Relaxed structures: Zr4Ni7Ge6

In Zr4Ni7Ge6, one Ge atom in 12 was replaced by Ga or Sb. All runs used one cell of 34 atoms, in which the atoms and the lattice relaxed.

Zr4Ni7Ge6 (Im-3m), relaxed in r2SCAN:
{"group": "Im-3m", "cell": {"a": 7.895}, "sites": [["Ge", "12e", 0, 0, 0.3177], ["Ni", "2a", 0, 0, 0], ["Ni", "12d", 0, 0.25, 0.5], ["Zr", "8c", 0.25, 0.25, 0.25]]}

Zr4Ni7Ge6 (Im-3m), relaxed in PBEsol:
{"group": "Im-3m", "cell": {"a": 7.849}, "sites": [["Ge", "12e", 0, 0, 0.3163], ["Ni", "2a", 0, 0, 0], ["Ni", "12d", 0, 0.25, 0.5], ["Zr", "8c", 0.25, 0.25, 0.25]]}

Zr4Ni7Ge6 (Im-3m), relaxed in r2SCAN+SOC:
{"group": "Im-3m", "cell": {"a": 7.895}, "sites": [["Ge", "12e", 0, 0, 0.3177], ["Ni", "2a", 0, 0, 0], ["Ni", "12d", 0, 0.25, 0.5], ["Zr", "8c", 0.25, 0.25, 0.25]]}

Ga substituting for Ge in Zr4Ni7Ge6 (Im-3m), 1 in 12, relaxed in r2SCAN:
{"group": "P4mm", "cell": {"a": 7.909, "c": 7.869}, "sites": [["Ga", "1a", 0, 0, 0.684], ["Ge", "1a", 0, 0, 0.3257], ["Ge", "1b", 0.5, 0.5, 0.1837], ["Ge", "1b", 0.5, 0.5, 0.8205], ["Ge", "4e", 0, 0.3164, 0.9976], ["Ge", "4f", 0.1829, 0.5, 0.4979], ["Ni", "1a", 0, 0, 0.0073], ["Ni", "1b", 0.5, 0.5, 0.5015], ["Ni", "2c", 0, 0.5, 0.2492], ["Ni", "2c", 0, 0.5, 0.7482], ["Ni", "4e", 0, 0.2532, 0.5017], ["Ni", "4f", 0.2489, 0.5, 0.0013], ["Zr", "4d", 0.2479, 0.2479, 0.2484], ["Zr", "4d", 0.2527, 0.2527, 0.7486]]}

Ga substituting for Ge in Zr4Ni7Ge6 (Im-3m), 1 in 12, relaxed in PBEsol:
{"group": "P4mm", "cell": {"a": 7.862, "c": 7.826}, "sites": [["Ga", "1a", 0, 0, 0.6868], ["Ge", "1a", 0, 0, 0.3244], ["Ge", "1b", 0.5, 0.5, 0.1852], ["Ge", "1b", 0.5, 0.5, 0.8191], ["Ge", "4e", 0, 0.315, 0.9975], ["Ge", "4f", 0.1842, 0.5, 0.4976], ["Ni", "1a", 0, 0, 0.0082], ["Ni", "1b", 0.5, 0.5, 0.5018], ["Ni", "2c", 0, 0.5, 0.2488], ["Ni", "2c", 0, 0.5, 0.7483], ["Ni", "4e", 0, 0.2527, 0.502], ["Ni", "4f", 0.2491, 0.5, 0.0013], ["Zr", "4d", 0.2478, 0.2478, 0.2484], ["Zr", "4d", 0.2529, 0.2529, 0.7483]]}

Ga substituting for Ge in Zr4Ni7Ge6 (Im-3m), 1 in 12, relaxed in r2SCAN+SOC:
{"group": "P4mm", "cell": {"a": 7.908, "c": 7.871}, "sites": [["Ga", "1a", 0, 0, 0.6842], ["Ge", "1a", 0, 0, 0.3256], ["Ge", "1b", 0.5, 0.5, 0.1835], ["Ge", "1b", 0.5, 0.5, 0.8202], ["Ge", "4e", 0, 0.3164, 0.9977], ["Ge", "4f", 0.1828, 0.5, 0.498], ["Ni", "1a", 0, 0, 0.0072], ["Ni", "1b", 0.5, 0.5, 0.5012], ["Ni", "2c", 0, 0.5, 0.2491], ["Ni", "2c", 0, 0.5, 0.7483], ["Ni", "4e", 0, 0.253, 0.5018], ["Ni", "4f", 0.249, 0.5, 0.0011], ["Zr", "4d", 0.248, 0.248, 0.2485], ["Zr", "4d", 0.2526, 0.2526, 0.7486]]}

Sb substituting for Ge in Zr4Ni7Ge6 (Im-3m), 1 in 12, relaxed in r2SCAN:
{"group": "P4mm", "cell": {"a": 7.936, "c": 7.927}, "sites": [["Ge", "1a", 0, 0, 0.3222], ["Ge", "1b", 0.5, 0.5, 0.1848], ["Ge", "1b", 0.5, 0.5, 0.8246], ["Ge", "4e", 0, 0.3188, 0.9978], ["Ge", "4f", 0.1827, 0.5, 0.497], ["Ni", "1a", 0, 0, 0.021], ["Ni", "1b", 0.5, 0.5, 0.5011], ["Ni", "2c", 0, 0.5, 0.2483], ["Ni", "2c", 0, 0.5, 0.7491], ["Ni", "4e", 0, 0.2557, 0.4953], ["Ni", "4f", 0.2492, 0.5, 0.0042], ["Sb", "1a", 0, 0, 0.6963], ["Zr", "4d", 0.2482, 0.2482, 0.2479], ["Zr", "4d", 0.2593, 0.2593, 0.7465]]}

Sb substituting for Ge in Zr4Ni7Ge6 (Im-3m), 1 in 12, relaxed in PBEsol:
{"group": "P4mm", "cell": {"a": 7.887, "c": 7.884}, "sites": [["Ge", "1a", 0, 0, 0.3222], ["Ge", "1b", 0.5, 0.5, 0.1868], ["Ge", "1b", 0.5, 0.5, 0.8236], ["Ge", "4e", 0, 0.3171, 0.9973], ["Ge", "4f", 0.1842, 0.5, 0.4966], ["Ni", "1a", 0, 0, 0.0215], ["Ni", "1b", 0.5, 0.5, 0.5026], ["Ni", "2c", 0, 0.5, 0.2481], ["Ni", "2c", 0, 0.5, 0.7488], ["Ni", "4e", 0, 0.2556, 0.4959], ["Ni", "4f", 0.2493, 0.5, 0.0041], ["Sb", "1a", 0, 0, 0.6981], ["Zr", "4d", 0.248, 0.248, 0.2477], ["Zr", "4d", 0.2593, 0.2593, 0.7463]]}

Sb substituting for Ge in Zr4Ni7Ge6 (Im-3m), 1 in 12, relaxed in r2SCAN+SOC:
{"group": "P4mm", "cell": {"a": 7.936, "c": 7.928}, "sites": [["Ge", "1a", 0, 0, 0.3227], ["Ge", "1b", 0.5, 0.5, 0.185], ["Ge", "1b", 0.5, 0.5, 0.8246], ["Ge", "4e", 0, 0.319, 0.9976], ["Ge", "4f", 0.1829, 0.5, 0.497], ["Ni", "1a", 0, 0, 0.0214], ["Ni", "1b", 0.5, 0.5, 0.5015], ["Ni", "2c", 0, 0.5, 0.2484], ["Ni", "2c", 0, 0.5, 0.7488], ["Ni", "4e", 0, 0.2559, 0.4952], ["Ni", "4f", 0.2493, 0.5, 0.0043], ["Sb", "1a", 0, 0, 0.6965], ["Zr", "4d", 0.2481, 0.2481, 0.2479], ["Zr", "4d", 0.2592, 0.2592, 0.7465]]}
